Relaxed structures: LaIrPdAs2

In LaIrPdAs2, one La atom in 8 was replaced by Sr, Zr or Ce. All runs used one cell of 40 atoms, in which the atoms and the lattice relaxed.

LaIrPdAs2 (P4/nmm), relaxed in r2SCAN (our DFT code):
{"group": "P4/nmm", "origin": 2, "cell": {"a": 4.424, "c": 9.834}, "sites": [["As", "2b", 0.25, 0.75, 0.5], ["As", "2c", 0.25, 0.25, 0.8601], ["Ir", "2c", 0.25, 0.25, 0.6101], ["La", "2c", 0.25, 0.25, 0.2519], ["Pd", "2a", 0.25, 0.75, 0]]}

LaIrPdAs2 (P4/nmm), relaxed in PBEsol (our DFT code):
{"group": "P4/nmm", "origin": 2, "cell": {"a": 4.375, "c": 9.792}, "sites": [["As", "2b", 0.25, 0.75, 0.5], ["As", "2c", 0.25, 0.25, 0.8622], ["Ir", "2c", 0.25, 0.25, 0.6132], ["La", "2c", 0.25, 0.25, 0.2524], ["Pd", "2a", 0.25, 0.75, 0]]}

LaIrPdAs2 (P4/nmm), relaxed in BEEF-vdW (VASP):
{"group": "P4/nmm", "origin": 2, "cell": {"a": 4.457, "c": 9.967}, "sites": [["As", "2b", 0.25, 0.75, 0.5], ["As", "2c", 0.25, 0.25, 0.8597], ["Ir", "2c", 0.25, 0.25, 0.6122], ["La", "2c", 0.25, 0.25, 0.253], ["Pd", "2a", 0.25, 0.75, 0]]}

LaIrPdAs2 (P4/nmm), relaxed in HSE06 (our DFT code):
{"group": "P4/nmm", "origin": 2, "cell": {"a": 4.4, "c": 9.812}, "sites": [["As", "2b", 0.25, 0.75, 0.5], ["As", "2c", 0.25, 0.25, 0.8594], ["Ir", "2c", 0.25, 0.25, 0.6091], ["La", "2c", 0.25, 0.25, 0.2524], ["Pd", "2a", 0.25, 0.75, 0]]}

Sr substituting for La in LaIrPdAs2 (P4/nmm), 1 in 8, relaxed in r2SCAN (our DFT code):
{"group": "I4mm", "cell": {"a": 8.858, "c": 19.646}, "sites": [["As", "2a", 0, 0, 0.4313], ["As", "2a", 0, 0, 0.9299], ["As", "4b", 0, 0.5, 0.43], ["As", "8c", 0.2491, 0.2491, 0.57], ["As", "8d", 0, 0.2493, 0.2498], ["As", "8d", 0, 0.2503, 0.7503], ["Ir", "2a", 0, 0, 0.3063], ["Ir", "2a", 0, 0, 0.8047], ["Ir", "4b", 0, 0.5, 0.305], ["Ir", "8c", 0.2492, 0.2492, 0.6954], ["La", "2a", 0, 0, 0.626], ["La", "4b", 0, 0.5, 0.1266], ["La", "8c", 0.2493, 0.2493, 0.3737], ["Pd", "8d", 0, 0.2508, 0.9987], ["Pd", "8d", 0, 0.2521, 0.5004], ["Sr", "2a", 0, 0, 0.125]]}

Sr substituting for La in LaIrPdAs2 (P4/nmm), 1 in 8, relaxed in PBEsol (our DFT code):
{"group": "I4mm", "cell": {"a": 8.759, "c": 19.574}, "sites": [["As", "2a", 0, 0, 0.4322], ["As", "2a", 0, 0, 0.931], ["As", "4b", 0, 0.5, 0.431], ["As", "8c", 0.2495, 0.2495, 0.5689], ["As", "8d", 0, 0.2493, 0.2498], ["As", "8d", 0, 0.2502, 0.7503], ["Ir", "2a", 0, 0, 0.3079], ["Ir", "2a", 0, 0, 0.8064], ["Ir", "4b", 0, 0.5, 0.3067], ["Ir", "8c", 0.2491, 0.2491, 0.6936], ["La", "2a", 0, 0, 0.6262], ["La", "4b", 0, 0.5, 0.1268], ["La", "8c", 0.2494, 0.2494, 0.3736], ["Pd", "8d", 0, 0.2509, 0.9989], ["Pd", "8d", 0, 0.2515, 0.5003], ["Sr", "2a", 0, 0, 0.1252]]}

Sr substituting for La in LaIrPdAs2 (P4/nmm), 1 in 8, relaxed in BEEF-vdW (VASP):
{"group": "I4mm", "cell": {"a": 8.926, "c": 19.927}, "sites": [["As", "2a", 0, 0, 0.431], ["As", "2a", 0, 0, 0.9297], ["As", "4b", 0, 0.5, 0.4298], ["As", "8c", 0.2489, 0.2489, 0.5702], ["As", "8d", 0, 0.2494, 0.2499], ["As", "8d", 0, 0.2503, 0.7504], ["Ir", "2a", 0, 0, 0.3075], ["Ir", "2a", 0, 0, 0.8058], ["Ir", "4b", 0, 0.5, 0.3063], ["Ir", "8c", 0.249, 0.249, 0.6942], ["La", "2a", 0, 0, 0.6266], ["La", "4b", 0, 0.5, 0.127], ["La", "8c", 0.2493, 0.2493, 0.3732], ["Pd", "8d", 0, 0.2509, 0.9987], ["Pd", "8d", 0, 0.2515, 0.5004], ["Sr", "2a", 0, 0, 0.1249]]}

Sr substituting for La in LaIrPdAs2 (P4/nmm), 1 in 8, relaxed in HSE06 (our DFT code):
{"group": "I4mm", "cell": {"a": 8.813, "c": 19.6}, "sites": [["As", "2a", 0, 0, 0.4311], ["As", "2a", 0, 0, 0.9295], ["As", "4b", 0, 0.5, 0.4298], ["As", "8c", 0.2486, 0.2486, 0.5703], ["As", "8d", 0, 0.2492, 0.2499], ["As", "8d", 0, 0.2504, 0.7503], ["Ir", "2a", 0, 0, 0.306], ["Ir", "2a", 0, 0, 0.8041], ["Ir", "4b", 0, 0.5, 0.3047], ["Ir", "8c", 0.2493, 0.2493, 0.6958], ["La", "2a", 0, 0, 0.6262], ["La", "4b", 0, 0.5, 0.1269], ["La", "8c", 0.2492, 0.2492, 0.3734], ["Pd", "8d", 0, 0.2503, 0.9988], ["Pd", "8d", 0, 0.2523, 0.5004], ["Sr", "2a", 0, 0, 0.125]]}

Zr substituting for La in LaIrPdAs2 (P4/nmm), 1 in 8, relaxed in r2SCAN (our DFT code):
{"group": "I4mm", "cell": {"a": 8.807, "c": 19.624}, "sites": [["As", "2a", 0, 0, 0.4297], ["As", "2a", 0, 0, 0.927], ["As", "4b", 0, 0.5, 0.4312], ["As", "8c", 0.248, 0.248, 0.0698], ["As", "8d", 0, 0.2495, 0.2498], ["As", "8d", 0, 0.2508, 0.7482], ["Ir", "2a", 0, 0, 0.3038], ["Ir", "2a", 0, 0, 0.8024], ["Ir", "4b", 0, 0.5, 0.3055], ["Ir", "8c", 0.2462, 0.2462, 0.1936], ["La", "2a", 0, 0, 0.6246], ["La", "4b", 0, 0.5, 0.125], ["La", "8c", 0.2496, 0.2496, 0.8742], ["Pd", "8d", 0, 0.2387, 0.0041], ["Pd", "8d", 0, 0.2509, 0.4999], ["Zr", "2a", 0, 0, 0.1307]]}

Zr substituting for La in LaIrPdAs2 (P4/nmm), 1 in 8, relaxed in PBEsol (our DFT code):
{"group": "I4mm", "cell": {"a": 8.704, "c": 19.575}, "sites": [["As", "2a", 0, 0, 0.4308], ["As", "2a", 0, 0, 0.9281], ["As", "4b", 0, 0.5, 0.4324], ["As", "8c", 0.2484, 0.2484, 0.0689], ["As", "8d", 0, 0.2496, 0.2502], ["As", "8d", 0, 0.2511, 0.7482], ["Ir", "2a", 0, 0, 0.306], ["Ir", "2a", 0, 0, 0.804], ["Ir", "4b", 0, 0.5, 0.3075], ["Ir", "8c", 0.246, 0.246, 0.192], ["La", "2a", 0, 0, 0.6252], ["La", "4b", 0, 0.5, 0.1254], ["La", "8c", 0.2495, 0.2495, 0.874], ["Pd", "8d", 0, 0.2408, 0.0032], ["Pd", "8d", 0, 0.2505, 0.5001], ["Zr", "2a", 0, 0, 0.1293]]}

Zr substituting for La in LaIrPdAs2 (P4/nmm), 1 in 8, relaxed in BEEF-vdW (VASP):
{"group": "I4mm", "cell": {"a": 8.867, "c": 19.922}, "sites": [["As", "2a", 0, 0, 0.4295], ["As", "2a", 0, 0, 0.9269], ["As", "4b", 0, 0.5, 0.4312], ["As", "8c", 0.2481, 0.2481, 0.07], ["As", "8d", 0, 0.2495, 0.2501], ["As", "8d", 0, 0.251, 0.748], ["Ir", "2a", 0, 0, 0.3053], ["Ir", "2a", 0, 0, 0.8034], ["Ir", "4b", 0, 0.5, 0.3071], ["Ir", "8c", 0.2456, 0.2456, 0.1924], ["La", "2a", 0, 0, 0.6255], ["La", "4b", 0, 0.5, 0.1257], ["La", "8c", 0.2493, 0.2493, 0.8736], ["Pd", "8d", 0, 0.2411, 0.0035], ["Pd", "8d", 0, 0.2507, 0.5], ["Zr", "2a", 0, 0, 0.131]]}

Zr substituting for La in LaIrPdAs2 (P4/nmm), 1 in 8, relaxed in HSE06 (our DFT code):
{"group": "I4mm", "cell": {"a": 8.759, "c": 19.579}, "sites": [["As", "2a", 0, 0, 0.4295], ["As", "2a", 0, 0, 0.9274], ["As", "4b", 0, 0.5, 0.4307], ["As", "8c", 0.2473, 0.2473, 0.0702], ["As", "8d", 0, 0.2495, 0.2498], ["As", "8d", 0, 0.2506, 0.7484], ["Ir", "2a", 0, 0, 0.3034], ["Ir", "2a", 0, 0, 0.8024], ["Ir", "4b", 0, 0.5, 0.3049], ["Ir", "8c", 0.2466, 0.2466, 0.1941], ["La", "2a", 0, 0, 0.6248], ["La", "4b", 0, 0.5, 0.1253], ["La", "8c", 0.2497, 0.2497, 0.874], ["Pd", "8d", 0, 0.2409, 0.0035], ["Pd", "8d", 0, 0.2513, 0.5], ["Zr", "2a", 0, 0, 0.1309]]}
